Relaxed surfaces of ThP2S6 (P42/m)

Miller indices refer to the conventional cell with roughly a = 6.9 Å, c = 9.9 Å. A slab's termination, or an adsorbate's site, needn't be the most stable one. Unless it was free, the lattice is the bulk crystal's, which may come from another functional.

A (100) slab (8 P, 24 S and 4 Th atoms), relaxed in r2SCAN:
36
Lattice="7.0113 0 0 0 9.9367 0 0 0 27.5475" pbc="T T F"
P 6.654 0 7.806
S 5.579 1.708 7.977
S 5.579 8.229 7.977
S 2.276 3.271 8.759
S 2.276 6.666 8.759
S 5.785 4.968 9.037
S 1.253 0 9.098
P 2.466 4.968 9.819
Th 0.011 2.481 10.269
Th 0.011 7.456 10.269
P 4.559 4.968 10.677
S 5.792 0 11.507
S 1.257 4.968 11.477
S 4.741 3.279 11.751
S 4.741 6.658 11.751
S 1.5 1.692 12.55
S 1.5 8.244 12.55
P 0.432 0 12.729
P 6.58 0 14.818
S 5.512 1.692 14.998
S 5.512 8.244 14.998
S 2.27 3.279 15.797
S 2.27 6.658 15.797
S 1.22 0 16.041
S 5.755 4.968 16.071
P 2.452 4.968 16.87
Th 7.001 2.481 17.279
Th 7.001 7.456 17.279
P 4.545 4.968 17.728
S 5.758 0 18.449
S 1.226 4.968 18.51
S 4.735 3.271 18.788
S 4.735 6.666 18.788
S 1.432 1.708 19.571
S 1.432 8.229 19.571
P 0.358 0 19.742

A (101) slab (8 P, 24 S and 4 Th atoms), relaxed in r2SCAN with the first 12 atoms held:
36
Lattice="7.0113 0 0 0 12.1613 0 0 0 25.7427" pbc="T T F"
P 6.587 5.494 10.863
S 1.242 11.472 11.009
Th 0 2.047 11.439
S 1.226 4.793 11.857
S 5.515 6.766 11.993
S 4.743 0.536 12.204
S 2.268 7.618 13.539
S 1.496 1.388 13.75
S 5.785 3.361 13.886
Th 0 6.107 14.304
S 5.769 8.843 14.734
P 0.424 2.66 14.88
S 2.196 11.378 7.814
S 1.573 5.325 8.073
S 5.993 7.552 8.104
S 5.761 0.548 8.978
Th 7.004 9.945 8.965
P 0.537 6.593 9.081
S 2.182 2.165 9.549
P 2.431 0.182 9.58
S 5.487 3.968 10.108
S 1.571 8.074 10.1
S 4.64 9.869 10.414
P 4.515 11.883 10.375
S 2.371 10.446 15.328
P 2.496 8.432 15.368
S 5.44 0.08 15.643
S 1.525 4.186 15.634
S 4.829 5.989 16.193
P 4.581 7.972 16.163
P 6.474 1.561 16.662
S 1.25 7.606 16.765
Th 0.008 10.37 16.777
S 1.018 0.602 17.639
S 5.438 2.829 17.67
S 4.815 8.937 17.929

A (210) slab (16 P, 48 S and 8 Th atoms), relaxed in r2SCAN:
72
Lattice="9.9367 0 0 0 15.6777 0 0 0 30.4221" pbc="T T F"
P 0 11.694 7.94
S 1.677 12.966 7.961
S 8.26 12.966 7.961
S 4.968 13.151 8.896
S 0 10.809 9.962
S 3.276 9.757 10.071
S 6.661 9.757 10.071
P 4.968 14.625 10.195
Th 2.306 12.379 10.501
Th 7.63 12.379 10.501
S 1.709 6.442 10.877
S 8.228 6.442 10.877
S 3.265 15.235 10.898
S 6.672 15.235 10.898
P 4.968 10.078 11.108
S 0 14.154 11.145
P 0 5.412 11.222
S 4.968 6.754 11.919
S 4.968 11.875 12.085
P 4.968 8.598 12.815
P 0 13.251 12.998
S 0 4.577 13.111
S 3.274 3.519 13.312
S 6.663 3.519 13.312
S 1.703 12.235 13.298
S 8.234 12.235 13.298
Th 2.479 6.228 13.575
Th 7.457 6.228 13.575
S 3.279 8.924 13.858
S 6.658 8.924 13.858
S 1.691 0.33 14.135
S 8.245 0.33 14.135
S 0 7.885 14.118
P 4.968 3.854 14.339
P 0 14.972 14.462
S 4.968 0.57 15.192
S 4.968 5.701 15.23
P 0 6.977 15.96
P 4.968 2.417 16.083
S 1.691 5.941 16.287
S 8.245 5.941 16.287
S 0 14.064 16.305
S 3.279 13.025 16.564
S 6.658 13.025 16.564
Th 2.479 0.043 16.847
Th 7.457 0.043 16.847
S 3.274 2.753 17.11
S 6.663 2.753 17.11
S 1.703 9.714 17.124
S 8.234 9.714 17.124
S 0 1.694 17.311
P 0 8.698 17.424
P 4.968 13.351 17.607
S 4.968 10.074 18.338
S 4.968 15.194 18.503
P 0 0.859 19.2
S 0 7.795 19.277
P 4.968 11.871 19.314
S 3.265 6.713 19.525
S 6.672 6.713 19.525
S 1.709 15.506 19.546
S 8.228 15.506 19.546
Th 2.306 9.57 19.921
Th 7.63 9.57 19.921
P 4.968 7.323 20.227
S 3.276 12.192 20.351
S 6.661 12.192 20.351
S 0 11.14 20.46
S 4.968 8.798 21.526
S 1.677 8.983 22.461
S 8.26 8.983 22.461
P 0 10.255 22.482

A (120) slab (16 P, 48 S and 8 Th atoms), relaxed in r2SCAN:
72
Lattice="9.9367 0 0 0 15.6777 0 0 0 29.7316" pbc="T T F"
S 3.291 11.272 7.852
S 6.646 11.272 7.852
S 0 11.992 8.48
P 4.968 10.253 8.612
P 0 13.952 8.614
S 1.704 14.863 8.797
S 8.233 14.863 8.797
S 4.968 14.156 9.63
Th 2.663 12.358 10.224
Th 7.274 12.358 10.224
S 4.968 10.785 10.753
S 3.271 1.813 10.917
S 6.666 1.813 10.917
P 0 4.611 11.257
S 1.689 10.025 11.488
S 8.248 10.025 11.488
P 4.968 14.588 11.644
S 0 2.585 11.676
P 4.968 1.167 11.779
S 0 12.931 11.79
S 1.708 5.49 11.896
S 8.229 5.49 11.896
P 0 10.914 12.119
S 3.266 13.969 12.509
S 6.671 13.969 12.509
S 4.968 4.811 12.753
Th 2.478 3.163 13.288
Th 7.459 3.163 13.288
S 4.968 1.504 13.802
S 3.279 8.041 14.084
S 6.658 8.041 14.084
P 0 10.79 14.38
S 1.691 0.857 14.73
S 8.246 0.857 14.73
P 4.968 5.148 14.774
S 0 8.781 14.806
S 0 3.762 14.926
P 4.968 7.394 14.958
S 1.691 11.685 15.001
S 8.246 11.685 15.001
P 0 1.752 15.351
S 3.279 4.501 15.648
S 6.658 4.501 15.648
S 4.968 11.038 15.93
Th 2.478 9.379 16.444
Th 7.459 9.379 16.444
S 4.968 7.731 16.979
S 3.266 14.25 17.223
S 6.671 14.25 17.223
P 0 1.629 17.612
S 1.708 7.052 17.835
S 8.229 7.052 17.835
S 0 15.288 17.942
P 4.968 11.376 17.953
S 0 9.957 18.055
P 4.968 13.631 18.087
S 1.689 2.518 18.243
S 8.248 2.518 18.243
P 0 7.932 18.475
S 3.271 10.729 18.815
S 6.666 10.729 18.815
S 4.968 1.757 18.979
Th 2.663 0.184 19.508
Th 7.274 0.184 19.508
S 4.968 14.064 20.101
S 1.704 13.357 20.934
S 8.233 13.357 20.934
P 4.968 2.289 21.119
P 0 14.268 21.117
S 0 0.55 21.251
S 3.291 1.27 21.879
S 6.646 1.27 21.879

A (121) slab (16 P, 48 S and 8 Th atoms), relaxed in r2SCAN:
72
Lattice="12.1613 0 0 4.0769 13.4325 0 0 0 30.0948" pbc="T T F"
S 6.805 11.278 7.741
S 8.081 9.731 8.199
S 10.48 12.097 8.878
P 9.832 10.214 9.441
S 5.834 2.478 10.126
S 3.231 0.022 10.243
Th 6.301 10.551 10.339
S 3.682 9.771 10.352
S 8.795 0.93 10.472
P 7.731 2.582 10.518
P 4.331 7.802 10.688
S 6.411 7.852 10.788
S 12.078 1.914 10.93
S 8.583 4.206 11.175
S 9.006 10.491 11.433
Th 9.994 13.13 11.367
S 2.694 3.614 11.879
P 2.595 0.176 12.185
P 1.43 2.107 12.262
S 5.446 12.102 12.646
P 3.896 7.607 12.925
S 11.764 11.535 12.879
Th 10.218 2.425 12.956
S 11.448 5.128 13.055
S 14.041 7.43 13.134
S 4.152 0.458 13.433
S 4.796 5.806 13.473
S 7.428 1.398 13.614
S 8.063 6.875 13.768
S 14.469 13.245 13.916
P 12.467 13.06 13.976
S 4.671 9.097 14.071
S 0.72 2.172 14.189
Th 2.12 4.929 14.358
S 10.822 8.573 14.738
P 10.773 5.173 14.991
P 9.543 7.054 15.104
S 9.493 3.653 15.357
Th 6.033 7.298 15.736
S 7.434 10.054 15.906
S 3.482 3.129 16.024
P 11.925 12.599 16.119
S 9.923 12.414 16.179
S 12.252 5.351 16.327
S 12.887 10.829 16.481
S 3.358 6.421 16.622
S 4.002 11.769 16.662
S 6.275 4.797 16.961
S 8.867 7.098 17.04
Th 10.097 9.801 17.139
S 8.551 0.691 17.216
P 4.258 4.62 17.17
S 2.708 0.125 17.449
P 6.724 10.12 17.832
P 5.559 12.051 17.91
S 5.46 8.612 18.216
S 11.309 1.735 18.662
Th 14.398 12.529 18.728
S 11.732 8.021 18.919
S 8.237 10.313 19.165
S 1.743 4.374 19.307
P 3.823 4.425 19.407
P 12.584 9.644 19.577
S 11.521 11.297 19.623
S 4.472 2.456 19.743
Th 1.853 1.675 19.756
S 4.923 12.205 19.852
S 14.481 9.749 19.968
P 10.483 2.012 20.654
S 9.835 0.13 21.216
S 12.234 2.496 21.896
S 1.349 0.948 22.354

A (211) slab (16 P, 48 S and 8 Th atoms), relaxed in r2SCAN:
72
Lattice="12.1613 0 0 -4.0769 13.4325 0 0 0 31.7089" pbc="T T F"
S 4.65 11.931 9.517
S -0.564 8.207 9.887
S 8.538 10.384 10.159
P 0.204 6.291 10.378
S 8.684 0.223 10.618
S 2.237 6.582 10.837
S 5.385 8.931 10.947
P -2.715 11.782 11.197
S 8.02 6.848 11.52
S -3.732 13.404 11.569
Th 6.044 11.539 11.811
S -1.04 11.37 12.082
Th -1.885 8.429 12.194
P 3.031 13.237 12.167
S -0.702 5.873 12.327
P 6.665 8.128 12.276
S 4.869 5.227 12.817
S 7.725 3.108 12.867
S 3.575 11.442 13.015
S 0.735 8.854 13.44
S 7.521 9.607 13.436
Th 1.988 6.15 13.488
P 8.108 1.252 13.569
S 1.343 3.365 13.559
S 10.118 0.785 13.694
P 5.472 6.928 13.79
S 3.942 8.087 14.349
S 4.162 1.735 14.559
P 2.635 2.961 15.042
S -2.176 8.138 15
Th 6.095 3.736 15.111
P -0.188 8.271 15.19
S 6.775 6.473 15.263
S 7.295 0.968 15.426
S -0.699 11.626 15.712
S 0.712 0.207 15.785
S 3.365 4.658 15.924
S 0.699 6.672 15.997
S 8.944 3.898 16.283
S 5.386 11.825 16.446
P 0.188 10.027 16.519
Th 10.143 1.13 16.598
P 1.442 1.904 16.666
S 2.176 10.16 16.709
S -0.085 3.131 17.15
S 8.219 10.211 17.36
P 6.69 11.37 17.919
S 6.12 4.081 18.015
S 2.734 1.501 18.15
P 8.13 3.614 18.139
Th -1.988 12.148 18.221
S 4.64 8.691 18.273
S -0.735 9.444 18.269
S 8.586 6.856 18.694
S 8.513 1.758 18.842
S 7.293 13.071 18.892
P 5.497 10.17 19.433
S 0.702 12.425 19.382
P 9.131 5.061 19.542
Th 1.885 9.869 19.515
S 1.04 6.928 19.627
Th 6.117 6.759 19.898
S 3.732 4.894 20.14
S 4.141 11.45 20.189
P 2.715 6.516 20.512
S 6.776 9.367 20.761
S -2.237 11.716 20.872
S 7.555 4.643 21.09
P -0.204 12.007 21.331
S 3.623 7.914 21.55
S 0.564 10.091 21.822
S 7.511 6.367 22.192
